Relaxed surfaces of Al (P-3m1)

Miller indices refer to the conventional cell with roughly a = 5.6 Å, c = 27.5 Å. A slab's termination, or an adsorbate's site, needn't be the most stable one. Unless it was free, the lattice is the bulk crystal's, which may come from another functional.

A (10-11) slab (Al135), relaxed in r2SCAN with the first 55 atoms held:
135
Lattice="5.6262 0 0 2.8131 27.7439 0 0 0 28.3103" pbc="T T F"
Al 1.409 2.465 11.323
Al 4.217 2.465 11.323
Al 2.813 16.562 11.362
Al 5.626 16.57 11.366
Al 5.626 27.732 11.705
Al 5.626 0.052 11.757
Al 4.22 14.151 11.757
Al 7.033 14.151 11.757
Al 2.813 11.733 12.15
Al 5.626 11.733 12.15
Al 1.406 9.315 12.544
Al 4.22 9.315 12.544
Al 5.626 23.413 12.543
Al 2.813 23.477 12.595
Al 2.813 6.904 12.939
Al 5.626 6.895 12.935
Al 4.217 21.001 12.977
Al 7.035 21.001 12.977
Al 1.412 4.481 13.328
Al 4.215 4.481 13.328
Al 2.813 18.558 13.362
Al 5.626 18.575 13.371
Al 2.813 2.038 13.717
Al 5.626 2.096 13.731
Al 4.222 16.143 13.761
Al 7.031 16.143 13.761
Al 4.185 27.378 14.096
Al 7.068 27.378 14.096
Al 2.813 13.727 14.156
Al 5.626 13.723 14.155
Al 1.407 11.305 14.549
Al 4.22 11.305 14.549
Al 5.626 25.177 14.549
Al 2.813 8.887 14.942
Al 5.626 8.883 14.941
Al 4.185 22.975 15.001
Al 7.068 22.975 15.001
Al 1.409 6.467 15.337
Al 4.218 6.467 15.337
Al 2.813 20.514 15.367
Al 5.626 20.572 15.38
Al 2.813 4.034 15.726
Al 5.626 4.051 15.735
Al 4.225 18.129 15.769
Al 7.028 18.129 15.769
Al 1.404 1.609 16.12
Al 4.222 1.609 16.12
Al 2.813 15.714 16.162
Al 5.626 15.706 16.159
Al 2.813 26.877 16.502
Al 1.407 13.295 16.553
Al 4.22 13.295 16.553
Al 5.626 26.94 16.554
Al 2.813 10.877 16.947
Al 5.626 10.877 16.947
Al 4.22 14.921 7.015
Al 7.031 14.921 7.013
Al 2.812 12.533 7.373
Al 5.627 12.54 7.38
Al 1.406 10.131 7.722
Al 4.219 10.131 7.723
Al 2.811 24.129 7.783
Al 5.626 24.186 7.863
Al 2.812 7.747 8.092
Al 5.626 7.746 8.086
Al 4.227 21.797 8.222
Al 7.023 21.797 8.223
Al 1.404 5.369 8.48
Al 4.222 5.368 8.482
Al 5.626 19.407 8.545
Al 2.813 19.43 8.56
Al 2.812 3.011 8.877
Al 5.627 2.975 8.893
Al 4.216 17.015 8.872
Al 7.036 17.015 8.867
Al 1.447 0.61 9.296
Al 4.18 0.609 9.296
Al 2.812 14.55 9.397
Al 5.627 14.559 9.399
Al 2.816 26.12 9.582
Al 1.407 12.121 9.775
Al 4.218 12.121 9.775
Al 5.626 9.704 10.148
Al 2.812 9.702 10.155
Al 4.242 23.845 10.244
Al 7.012 23.845 10.242
Al 1.404 7.307 10.529
Al 4.221 7.307 10.53
Al 2.813 21.405 10.608
Al 5.626 21.353 10.601
Al 2.813 4.897 10.934
Al 5.625 4.882 10.926
Al 4.213 18.973 10.973
Al 7.038 18.973 10.972
Al 1.405 8.471 17.348
Al 4.22 8.47 17.346
Al 5.626 22.627 17.394
Al 2.814 22.659 17.4
Al 2.813 6.061 17.742
Al 5.625 6.058 17.745
Al 4.219 20.172 17.753
Al 7.032 20.173 17.754
Al 1.402 3.645 18.12
Al 4.226 3.646 18.12
Al 2.814 17.744 18.147
Al 5.626 17.728 18.143
Al 5.627 1.21 18.486
Al 2.813 1.259 18.492
Al 4.219 15.292 18.514
Al 7.035 15.291 18.514
Al 4.235 26.509 18.858
Al 7.015 26.51 18.857
Al 2.811 12.834 19.04
Al 5.627 12.834 19.029
Al 1.407 10.44 19.381
Al 4.22 10.44 19.38
Al 2.808 24.259 19.634
Al 2.812 8.047 19.786
Al 5.627 8.062 19.785
Al 4.261 22.027 19.812
Al 6.99 22.027 19.812
Al 1.405 5.652 20.17
Al 4.223 5.651 20.169
Al 5.626 19.638 20.196
Al 2.813 19.675 20.177
Al 5.627 3.245 20.539
Al 2.814 3.268 20.551
Al 4.218 17.285 20.562
Al 7.035 17.284 20.562
Al 1.415 0.868 20.87
Al 4.213 0.869 20.872
Al 2.813 14.915 20.903
Al 5.628 14.915 20.896
Al 5.626 26.233 21.25
Al 2.814 26.301 21.347

A (10-11) slab (Al135), relaxed in r2SCAN with the first 51 atoms held:
135
Lattice="5.6262 0 0 2.8131 27.7439 0 0 0 27.9169" pbc="T T F"
Al 5.626 0.844 11.311
Al 2.813 0.908 11.363
Al 4.22 15.006 11.363
Al 7.033 15.006 11.363
Al 2.813 12.588 11.757
Al 5.626 12.588 11.757
Al 2.813 24.269 12.15
Al 1.407 10.17 12.15
Al 4.22 10.17 12.15
Al 5.626 24.333 12.202
Al 2.813 7.751 12.541
Al 5.626 7.76 12.545
Al 4.222 21.856 12.584
Al 7.03 21.856 12.584
Al 1.401 5.336 12.935
Al 4.225 5.336 12.935
Al 2.813 19.431 12.977
Al 5.626 19.414 12.968
Al 5.626 2.893 13.324
Al 2.813 2.951 13.337
Al 4.218 16.998 13.367
Al 7.035 16.998 13.367
Al 1.441 0.49 13.703
Al 4.185 0.49 13.703
Al 2.813 14.579 13.761
Al 5.626 14.582 13.762
Al 1.407 12.161 14.155
Al 4.22 12.161 14.155
Al 2.813 26.032 14.155
Al 2.813 9.739 14.548
Al 5.626 9.742 14.549
Al 4.254 23.831 14.608
Al 6.998 23.831 14.608
Al 1.404 7.323 14.943
Al 4.222 7.323 14.943
Al 2.813 21.428 14.986
Al 5.626 21.37 14.973
Al 2.813 4.907 15.342
Al 5.626 4.89 15.333
Al 4.215 18.985 15.375
Al 7.038 18.985 15.375
Al 1.409 2.465 15.726
Al 4.217 2.465 15.726
Al 2.813 16.562 15.765
Al 5.626 16.57 15.769
Al 5.626 27.732 16.108
Al 5.626 0.052 16.16
Al 4.22 14.151 16.16
Al 7.033 14.151 16.16
Al 2.813 11.733 16.553
Al 5.626 11.733 16.553
Al 2.813 13.364 7.007
Al 5.626 13.361 7.003
Al 1.408 10.978 7.369
Al 4.218 10.978 7.368
Al 5.626 24.962 7.392
Al 2.813 25 7.461
Al 2.813 8.594 7.713
Al 5.626 8.592 7.719
Al 4.213 22.629 7.82
Al 7.039 22.627 7.819
Al 1.409 6.21 8.082
Al 4.218 6.212 8.081
Al 2.813 20.233 8.135
Al 5.626 20.254 8.153
Al 2.813 3.827 8.512
Al 5.626 3.861 8.489
Al 4.223 17.858 8.534
Al 7.029 17.859 8.537
Al 1.369 1.467 8.91
Al 4.258 1.466 8.909
Al 5.625 15.446 8.868
Al 2.816 15.458 8.871
Al 5.627 26.973 9.193
Al 1.405 12.992 9.395
Al 4.219 12.994 9.395
Al 2.814 10.566 9.765
Al 5.626 10.564 9.769
Al 4.2 24.696 9.85
Al 7.054 24.696 9.85
Al 1.41 8.153 10.149
Al 4.217 8.154 10.148
Al 2.813 22.205 10.199
Al 5.625 22.26 10.207
Al 2.813 5.743 10.529
Al 5.626 5.758 10.535
Al 4.224 19.826 10.576
Al 7.027 19.825 10.577
Al 1.4 3.337 10.946
Al 4.227 3.335 10.944
Al 2.813 17.417 10.963
Al 5.627 17.417 10.958
Al 1.408 9.324 16.955
Al 4.217 9.325 16.956
Al 2.814 23.477 16.994
Al 5.628 23.498 16.993
Al 5.626 6.917 17.347
Al 2.812 6.915 17.351
Al 4.22 21.006 17.369
Al 7.033 21.005 17.368
Al 1.413 4.505 17.737
Al 4.215 4.503 17.738
Al 2.814 18.585 17.759
Al 5.627 18.6 17.767
Al 2.814 2.071 18.098
Al 5.626 2.123 18.105
Al 4.222 16.174 18.148
Al 7.032 16.175 18.149
Al 2.814 13.748 18.524
Al 5.626 13.746 18.526
Al 4.202 27.367 18.457
Al 7.049 27.366 18.457
Al 1.408 11.294 19.041
Al 4.219 11.294 19.041
Al 5.624 25.109 19.208
Al 2.815 8.899 19.389
Al 5.624 8.884 19.389
Al 4.179 22.868 19.411
Al 7.074 22.868 19.408
Al 1.412 6.504 19.784
Al 4.215 6.505 19.785
Al 2.814 20.476 19.821
Al 5.627 20.511 19.804
Al 2.814 4.105 20.158
Al 5.627 4.124 20.173
Al 4.224 18.126 20.207
Al 7.031 18.127 20.206
Al 1.401 1.738 20.486
Al 4.227 1.736 20.484
Al 2.814 15.748 20.551
Al 5.627 15.746 20.557
Al 2.813 27.107 20.845
Al 1.407 13.383 20.911
Al 4.219 13.383 20.91
Al 5.626 27.158 20.931

A (20-21) slab (Al225), relaxed in r2SCAN with the first 90 atoms held:
225
Lattice="5.6262 0 0 2.8131 54.8422 0 0 0 25.4784" pbc="T T F"
Al 1.441 1.288 10.586
Al 4.185 1.288 10.586
Al 2.813 10.575 10.62
Al 5.626 10.579 10.62
Al 1.412 19.858 10.635
Al 4.215 19.858 10.635
Al 5.626 28.636 10.6
Al 2.813 28.704 10.646
Al 4.22 38 10.62
Al 7.033 38 10.62
Al 2.813 47.297 10.634
Al 5.626 47.28 10.627
Al 1.404 8.203 11.225
Al 4.222 8.203 11.225
Al 2.813 17.478 11.235
Al 5.626 17.487 11.239
Al 2.813 35.624 11.221
Al 5.626 35.633 11.224
Al 4.218 44.908 11.235
Al 7.035 44.908 11.235
Al 2.813 53.976 11.23
Al 2.813 5.831 11.833
Al 5.626 5.813 11.826
Al 1.406 15.111 11.84
Al 4.22 15.111 11.84
Al 5.626 24.407 11.813
Al 4.225 33.253 11.824
Al 7.028 33.253 11.824
Al 2.813 42.532 11.839
Al 5.626 42.536 11.84
Al 2.813 24.475 11.859
Al 4.254 51.823 11.873
Al 6.998 51.823 11.873
Al 1.409 3.432 12.43
Al 4.217 3.432 12.43
Al 2.813 12.737 12.443
Al 5.626 12.737 12.443
Al 2.813 30.912 12.434
Al 5.626 30.853 12.426
Al 4.22 40.158 12.443
Al 7.033 40.158 12.443
Al 1.409 22.041 12.456
Al 4.217 22.041 12.456
Al 5.626 49.403 12.452
Al 2.813 49.462 12.461
Al 2.813 0.998 13.027
Al 1.406 10.362 13.047
Al 4.22 10.362 13.047
Al 4.185 28.493 13.013
Al 7.068 28.493 13.013
Al 2.813 37.78 13.046
Al 5.626 37.783 13.047
Al 5.626 1.066 13.073
Al 2.813 19.642 13.053
Al 5.626 19.66 13.061
Al 4.215 47.062 13.062
Al 7.038 47.062 13.062
Al 5.626 7.987 13.648
Al 2.813 7.995 13.651
Al 1.404 17.27 13.662
Al 4.222 17.27 13.662
Al 5.626 26.339 13.656
Al 4.222 35.407 13.651
Al 7.031 35.407 13.651
Al 2.813 44.683 13.662
Al 5.626 44.691 13.665
Al 5.626 51.612 14.24
Al 1.412 5.615 14.251
Al 4.215 5.615 14.251
Al 2.813 14.898 14.266
Al 5.626 14.894 14.266
Al 1.441 24.185 14.3
Al 4.185 24.185 14.3
Al 2.813 33.036 14.26
Al 5.626 33.018 14.252
Al 4.22 42.316 14.266
Al 7.033 42.316 14.266
Al 2.813 51.679 14.286
Al 2.813 3.216 14.852
Al 5.626 3.275 14.86
Al 1.407 12.52 14.87
Al 4.22 12.52 14.87
Al 2.813 21.766 14.879
Al 5.626 21.825 14.887
Al 4.217 30.636 14.856
Al 7.035 30.636 14.856
Al 2.813 39.941 14.87
Al 5.626 39.941 14.87
Al 4.217 49.246 14.883
Al 7.035 49.246 14.883
Al 2.814 6.258 6.99
Al 5.627 6.257 6.989
Al 1.406 15.488 7.01
Al 4.218 15.484 7.008
Al 2.811 24.728 6.99
Al 4.213 33.7 6.984
Al 7.037 33.699 6.983
Al 2.813 42.899 7.014
Al 5.626 42.889 7.009
Al 5.623 24.809 7.081
Al 1.408 3.949 7.558
Al 4.22 3.949 7.559
Al 2.813 13.147 7.582
Al 5.626 13.152 7.586
Al 1.397 22.444 7.639
Al 4.227 22.448 7.64
Al 2.811 31.375 7.569
Al 5.627 31.409 7.552
Al 4.221 40.56 7.584
Al 7.03 40.561 7.583
Al 2.813 49.658 7.667
Al 2.815 1.624 8.069
Al 5.626 1.63 8.093
Al 4.266 29.062 8.149
Al 6.993 29.055 8.149
Al 2.81 38.223 8.15
Al 5.626 38.22 8.149
Al 1.405 10.808 8.155
Al 4.219 10.807 8.154
Al 2.813 20.111 8.179
Al 5.626 20.08 8.167
Al 4.249 47.453 8.211
Al 7.002 47.453 8.21
Al 2.825 26.852 8.603
Al 4.219 54.153 8.636
Al 7.035 54.152 8.634
Al 2.811 8.452 8.683
Al 5.625 8.452 8.688
Al 1.408 17.722 8.689
Al 4.217 17.725 8.686
Al 4.219 35.87 8.689
Al 7.029 35.872 8.691
Al 2.812 45.14 8.7
Al 5.627 45.102 8.69
Al 2.813 51.87 9.181
Al 5.625 51.87 9.294
Al 1.407 6.059 9.417
Al 4.22 6.058 9.416
Al 2.812 15.323 9.43
Al 5.626 15.331 9.432
Al 2.812 33.471 9.41
Al 5.627 33.491 9.416
Al 4.22 42.738 9.434
Al 7.033 42.737 9.435
Al 1.382 24.668 9.48
Al 4.244 24.662 9.482
Al 2.813 3.69 10.011
Al 5.627 3.676 10.014
Al 4.22 12.95 10.024
Al 1.407 12.953 10.025
Al 4.222 31.097 10.027
Al 7.029 31.095 10.027
Al 2.813 40.366 10.022
Al 5.626 40.368 10.018
Al 4.239 49.626 10.017
Al 7.014 49.625 10.017
Al 5.627 22.199 10.051
Al 2.811 22.253 10.057
Al 5.625 53.923 11.118
Al 1.385 0.824 15.413
Al 4.243 0.831 15.412
Al 2.794 28.215 15.424
Al 2.814 10.159 15.466
Al 5.625 10.151 15.467
Al 1.404 19.411 15.484
Al 4.224 19.419 15.488
Al 5.67 28.348 15.478
Al 4.219 37.578 15.466
Al 7.033 37.576 15.468
Al 2.814 46.859 15.485
Al 5.63 46.873 15.483
Al 1.407 7.776 16.057
Al 4.219 7.778 16.056
Al 2.817 17.042 16.077
Al 5.626 17.042 16.077
Al 2.815 35.209 16.058
Al 5.625 35.208 16.058
Al 4.226 44.477 16.073
Al 7.03 44.475 16.071
Al 4.373 26.074 16.239
Al 5.642 53.476 16.272
Al 4.188 51.282 16.749
Al 2.813 5.37 16.79
Al 5.627 5.396 16.799
Al 4.223 14.649 16.808
Al 1.407 14.652 16.809
Al 5.708 23.817 16.816
Al 2.83 23.852 16.76
Al 4.225 32.824 16.787
Al 7.039 32.843 16.783
Al 2.812 42.091 16.804
Al 5.628 42.081 16.808
Al 7.077 51.279 16.754
Al 1.4 3.032 17.265
Al 4.225 3.03 17.266
Al 2.814 12.295 17.341
Al 5.627 12.294 17.335
Al 2.821 30.481 17.264
Al 5.64 30.5 17.31
Al 4.22 39.731 17.337
Al 7.032 39.731 17.338
Al 1.43 21.488 17.381
Al 4.236 21.534 17.36
Al 2.818 48.933 17.397
Al 5.631 48.97 17.371
Al 5.622 0.665 17.801
Al 7.042 28.157 17.843
Al 2.81 0.763 17.902
Al 1.407 9.955 17.902
Al 4.219 9.957 17.901
Al 2.824 19.183 17.941
Al 5.631 19.179 17.94
Al 4.216 28.195 17.904
Al 2.813 37.383 17.903
Al 5.624 37.384 17.898
Al 4.221 46.612 17.94
Al 7.039 46.611 17.939
Al 2.813 7.62 18.475
Al 5.626 7.627 18.48
Al 1.414 16.842 18.51
Al 4.22 16.846 18.512
Al 4.219 35.04 18.485
Al 7.032 35.047 18.487
Al 2.816 44.295 18.501
Al 5.628 44.298 18.5

A (01-15) slab (Al135), relaxed in r2SCAN with the first 55 atoms held:
135
Lattice="5.6262 0 0 -2.8131 36.5992 0 0 0 25.9554" pbc="T T F"
Al -1.404 19.81 10.898
Al 1.404 19.81 10.898
Al 0 1.333 11.056
Al 2.813 1.341 11.051
Al 1.401 16.988 11.245
Al 4.225 16.988 11.245
Al 0 35.134 11.386
Al 2.813 35.117 11.394
Al 1.404 14.182 11.566
Al 4.222 14.182 11.566
Al 0 32.35 11.686
Al 2.813 32.303 11.723
Al 1.406 11.376 11.895
Al 4.22 11.376 11.895
Al 0 29.535 12.074
Al 2.813 29.455 12.091
Al 1.407 8.57 12.221
Al 4.22 8.57 12.221
Al 0 26.869 12.221
Al 0 24.203 12.369
Al 2.813 24.283 12.352
Al 1.407 5.764 12.548
Al 4.22 5.764 12.548
Al 2.813 21.435 12.72
Al 0 21.389 12.757
Al 1.409 2.957 12.876
Al 4.218 2.957 12.876
Al 2.813 18.622 13.049
Al 0 18.604 13.057
Al 1.412 0.151 13.198
Al 4.215 0.151 13.198
Al 0 15.798 13.391
Al 2.813 15.806 13.387
Al -1.404 33.928 13.544
Al 1.404 33.928 13.544
Al 0 12.997 13.713
Al 2.813 13 13.71
Al -1.372 31.117 13.847
Al 1.372 31.117 13.847
Al 0 10.191 14.039
Al 2.813 10.191 14.039
Al -1.441 25.865 14.232
Al 1.441 25.865 14.232
Al 0 7.385 14.366
Al 2.813 7.382 14.368
Al -1.409 23.054 14.535
Al 1.409 23.054 14.535
Al 0 4.585 14.688
Al 2.813 4.576 14.692
Al -1.412 20.232 14.881
Al 1.412 20.232 14.881
Al 0 1.778 15.022
Al 2.813 1.761 15.03
Al 1.409 17.425 15.203
Al 4.218 17.425 15.203
Al -1.399 19.237 6.978
Al 1.398 19.236 6.976
Al 1.404 16.481 7.265
Al 4.223 16.477 7.264
Al 1.407 13.684 7.586
Al 4.219 13.68 7.583
Al 1.408 10.898 7.898
Al 4.215 10.896 7.898
Al 1.407 8.104 8.228
Al 4.22 8.101 8.23
Al 2.812 23.695 8.51
Al 1.404 5.316 8.554
Al 4.219 5.316 8.557
Al 2.81 21.027 8.598
Al 0 20.919 8.731
Al 1.406 2.514 8.878
Al 4.218 2.522 8.877
Al -0.001 18.11 9.134
Al 2.812 18.134 9.135
Al -1.409 36.299 9.216
Al 1.406 36.311 9.213
Al -0.002 15.326 9.423
Al 2.816 15.337 9.427
Al -1.407 33.529 9.506
Al 1.413 33.528 9.507
Al 2.815 12.532 9.746
Al -0.001 12.529 9.751
Al -1.397 30.775 9.864
Al 1.406 30.763 9.863
Al -0.001 9.74 10.067
Al 2.811 9.741 10.068
Al -1.399 25.337 10.204
Al 1.4 25.335 10.208
Al -1.428 28.049 10.177
Al 1.428 28.047 10.162
Al -0.002 6.94 10.394
Al 2.812 6.939 10.392
Al -1.388 22.559 10.545
Al 1.377 22.559 10.537
Al -0.002 4.143 10.723
Al 2.813 4.139 10.715
Al 0.281 28.448 14.589
Al -0.004 35.579 15.337
Al 2.812 35.557 15.334
Al 1.41 14.627 15.54
Al 4.22 14.626 15.538
Al 2.819 29.837 15.674
Al -0.004 32.784 15.709
Al 2.81 32.653 15.801
Al 1.408 11.832 15.859
Al 4.22 11.832 15.859
Al 2.753 27.287 16.052
Al 1.409 9.036 16.184
Al 4.22 9.034 16.183
Al 0.002 24.677 16.312
Al 1.408 6.242 16.509
Al 4.22 6.241 16.51
Al 2.815 24.631 16.521
Al 0.004 21.898 16.686
Al 2.815 21.862 16.743
Al 1.406 3.445 16.805
Al 4.224 3.446 16.804
Al 0.001 19.055 17.048
Al 2.812 19.059 17.059
Al 4.223 0.585 17.247
Al 1.404 0.583 17.252
Al 0.003 16.258 17.37
Al 2.815 16.259 17.378
Al -1.408 34.403 17.467
Al 1.406 34.401 17.468
Al 0.004 13.477 17.721
Al 2.813 13.469 17.713
Al 0.004 10.683 18.035
Al 2.816 10.675 18.032
Al 2.814 7.881 18.349
Al 0.002 7.883 18.352
Al 0.002 5.086 18.675
Al 2.814 5.086 18.675
Al 0.001 2.308 18.949
Al 2.815 2.31 18.946

A (01-11) slab (Al135), relaxed in r2SCAN with the first 45 atoms held:
135
Lattice="5.6262 0 0 -2.8131 27.7439 0 0 0 27.1655" pbc="T T F"
Al 2.813 2.27 11.826
Al 1.412 7.047 11.796
Al 4.215 7.047 11.796
Al 0 11.735 11.788
Al 2.813 11.739 11.787
Al -1.407 16.433 11.775
Al 1.407 16.433 11.775
Al 0 21.123 11.757
Al 2.813 21.143 11.759
Al -1.372 25.834 11.768
Al 1.372 25.834 11.768
Al 0 2.348 11.853
Al 0 4.948 12.999
Al 2.813 4.889 13.006
Al 1.409 9.605 12.994
Al 4.218 9.605 12.994
Al 0 14.3 12.98
Al 2.813 14.3 12.98
Al -1.409 18.995 12.966
Al 1.409 18.995 12.966
Al 0 23.652 12.962
Al 2.813 23.711 12.954
Al 0 26.252 14.107
Al 2.813 26.329 14.134
Al 1.372 2.765 14.193
Al 4.254 2.765 14.193
Al 0 7.476 14.203
Al 2.813 7.457 14.201
Al 1.407 12.167 14.185
Al 4.22 12.167 14.185
Al 0 16.864 14.172
Al 2.813 16.86 14.173
Al -1.412 21.553 14.164
Al 1.412 21.553 14.164
Al -1.409 24.138 15.348
Al 1.409 24.138 15.348
Al 2.813 0.856 15.378
Al 1.404 5.317 15.409
Al 4.222 5.317 15.409
Al 0 10.041 15.39
Al 2.813 10.032 15.389
Al -1.407 14.728 15.378
Al 1.407 14.728 15.378
Al 0 19.423 15.368
Al 2.813 19.414 15.367
Al 1.403 6.226 7.037
Al 4.231 6.225 7.032
Al 0.003 10.923 7.042
Al 2.816 10.92 7.047
Al -1.404 15.622 7.016
Al 1.408 15.623 7.017
Al 0 20.337 7.003
Al 2.815 20.336 7.001
Al -1.394 25.251 7.103
Al 1.403 25.256 7.103
Al 0.007 27.612 7.933
Al 2.817 27.634 7.915
Al 2.817 22.921 8.039
Al 1.41 8.772 8.115
Al 4.222 8.767 8.111
Al 0.003 13.479 8.1
Al 2.813 13.48 8.1
Al -1.401 18.179 8.07
Al 1.403 18.18 8.072
Al 0 22.938 8.065
Al 0.001 4.093 8.203
Al 2.818 4.134 8.181
Al 1.446 1.942 9.247
Al 4.186 1.942 9.251
Al 0.002 6.603 9.435
Al 2.816 6.623 9.431
Al 1.406 11.328 9.424
Al 4.225 11.327 9.424
Al 0 16.026 9.404
Al 2.815 16.031 9.403
Al -1.404 20.736 9.374
Al 1.408 20.736 9.376
Al 0.001 25.405 9.495
Al 2.815 25.367 9.472
Al -1.404 13.873 10.549
Al 0.003 18.569 10.53
Al 2.812 18.575 10.534
Al -1.405 23.236 10.537
Al 1.407 23.238 10.537
Al 1.409 4.445 10.623
Al 4.22 4.446 10.621
Al 0.003 9.167 10.559
Al 2.814 9.173 10.557
Al 1.406 13.872 10.55
Al -0.001 0.041 10.652
Al 1.425 26.634 16.542
Al 0.014 3.132 16.623
Al 2.776 3.26 16.636
Al 1.401 7.92 16.625
Al 4.22 7.918 16.625
Al -0.003 12.603 16.604
Al 2.813 12.603 16.603
Al -1.406 17.291 16.602
Al 1.404 17.296 16.604
Al -0.005 21.988 16.577
Al 2.808 21.975 16.579
Al -1.459 26.673 16.552
Al -0.001 15.147 17.745
Al 2.81 15.151 17.745
Al -1.408 19.83 17.731
Al 1.4 19.831 17.731
Al -0.025 24.529 17.711
Al 2.804 24.485 17.729
Al -0.009 5.769 17.753
Al 2.812 5.798 17.771
Al 1.404 10.456 17.755
Al 4.215 10.458 17.753
Al 4.058 1.24 17.913
Al 1.407 3.651 18.985
Al 4.233 3.688 19.043
Al 4.215 13.004 19.049
Al -1.412 22.352 19.028
Al 1.394 22.384 19.04
Al -0.101 26.965 19.015
Al 2.785 27.002 18.978
Al -0.005 8.327 19.078
Al 2.806 8.323 19.089
Al 1.403 13.001 19.052
Al -0.002 17.686 19.056
Al 2.811 17.687 19.055
Al -0.005 10.872 20.143
Al 2.809 10.868 20.145
Al -1.412 15.548 20.129
Al 1.405 15.55 20.13
Al -0.001 20.23 20.121
Al 2.803 20.24 20.114
Al -1.45 24.837 20.147
Al 1.374 24.916 20.109
Al 1.397 6.174 20.159
Al 4.217 6.208 20.182

A (01-14) slab (Al135), relaxed in r2SCAN with the first 63 atoms held:
135
Lattice="5.6262 0 0 0 33.5535 0 0 0 25.8186" pbc="T T F"
Al 1.409 23.849 10.926
Al 4.217 23.849 10.926
Al 1.441 26.677 10.93
Al 4.185 26.677 10.93
Al 1.406 9.707 11.044
Al 4.22 9.707 11.044
Al 1.407 12.531 11.023
Al 4.22 12.531 11.023
Al 1.407 15.356 11.003
Al 4.22 15.356 11.003
Al 1.409 18.182 10.98
Al 4.218 18.182 10.98
Al 1.412 21.006 10.965
Al 4.215 21.006 10.965
Al 1.404 1.213 11.12
Al 4.222 1.213 11.12
Al 1.401 4.056 11.081
Al 4.225 4.056 11.081
Al 1.404 6.881 11.066
Al 4.222 6.881 11.066
Al 1.372 31.94 11.116
Al 4.254 31.94 11.116
Al 0 22.435 12.935
Al 2.813 22.416 12.941
Al 2.813 25.217 12.945
Al 0 25.267 12.913
Al 0 28.138 12.856
Al 2.813 28.057 12.864
Al 0 8.294 13.046
Al 2.813 8.303 13.043
Al 0 11.119 13.029
Al 2.813 11.122 13.027
Al 0 13.947 13.006
Al 2.813 13.947 13.006
Al 0 16.774 12.984
Al 2.813 16.771 12.986
Al 0 19.599 12.966
Al 2.813 19.59 12.97
Al 2.813 30.723 13.006
Al 0 2.626 13.1
Al 2.813 2.676 13.068
Al 0 5.458 13.078
Al 2.813 5.477 13.072
Al 2.813 33.39 13.148
Al 0 33.308 13.157
Al 1.404 21.012 14.947
Al 4.222 21.012 14.947
Al 1.401 23.837 14.931
Al 4.225 23.837 14.931
Al 1.404 26.68 14.892
Al 4.222 26.68 14.892
Al 1.372 29.507 14.896
Al 4.254 29.507 14.896
Al 1.412 6.887 15.048
Al 4.215 6.887 15.048
Al 1.409 9.711 15.032
Al 4.218 9.711 15.032
Al 1.407 12.537 15.01
Al 4.22 12.537 15.01
Al 1.407 15.362 14.989
Al 4.22 15.362 14.989
Al 1.406 18.187 14.969
Al 4.22 18.187 14.969
Al 4.22 18.182 6.934
Al 1.405 1.259 7.048
Al 4.223 1.266 7.048
Al 1.408 4.063 7.047
Al 4.22 4.065 7.046
Al 1.407 6.875 7.044
Al 4.22 6.877 7.045
Al 1.408 9.667 7.025
Al 4.219 9.674 7.025
Al 1.408 12.478 6.997
Al 4.22 12.493 7
Al 1.408 15.283 6.992
Al 4.22 15.317 6.979
Al 1.406 18.056 7.004
Al 4.23 20.935 7.05
Al 4.223 23.668 6.961
Al 1.436 23.813 7.035
Al 1.401 32.006 7.119
Al 4.221 32.014 7.116
Al 1.463 29.285 7.22
Al 4.163 29.3 7.207
Al 2.788 19.564 8.946
Al 5.621 25.214 8.882
Al 2.818 25.282 8.92
Al 0 11.1 9.03
Al 2.814 11.098 9.03
Al 0.002 13.913 9.013
Al 2.813 13.91 9.014
Al 2.821 16.719 8.998
Al 5.619 16.718 9
Al 0.027 19.552 8.956
Al 0.04 22.333 8.963
Al 2.79 22.347 8.971
Al 5.618 27.885 8.966
Al 2.814 2.643 9.085
Al 0 2.656 9.084
Al 0 5.468 9.065
Al 2.814 5.46 9.068
Al 0 8.282 9.056
Al 2.815 8.28 9.058
Al 2.813 33.394 9.116
Al 5.626 33.424 9.079
Al 2.814 30.57 9.239
Al 5.625 30.59 9.21
Al 1.406 4.061 15.038
Al 4.219 4.06 15.038
Al 1.405 1.068 15.215
Al 4.218 1.067 15.218
Al 2.808 32.016 15.516
Al 5.621 32.052 15.587
Al 2.813 25.31 16.925
Al 2.811 28.123 16.909
Al 2.812 2.696 17.031
Al 5.624 2.696 17.039
Al 0 11.136 17.035
Al 2.812 11.137 17.039
Al 0.001 13.96 17.013
Al 2.811 13.96 17.015
Al 2.814 16.792 16.996
Al 5.624 16.789 16.999
Al 0.003 19.603 16.984
Al 2.812 19.606 16.97
Al 0 22.436 16.971
Al 2.814 22.433 16.955
Al 0 25.279 16.952
Al 0.001 28.087 16.963
Al 2.814 5.486 17.072
Al 5.625 5.495 17.067
Al 0 8.308 17.055
Al 2.813 8.311 17.063
Al 1.412 30.486 17.447
Al 4.208 30.486 17.444
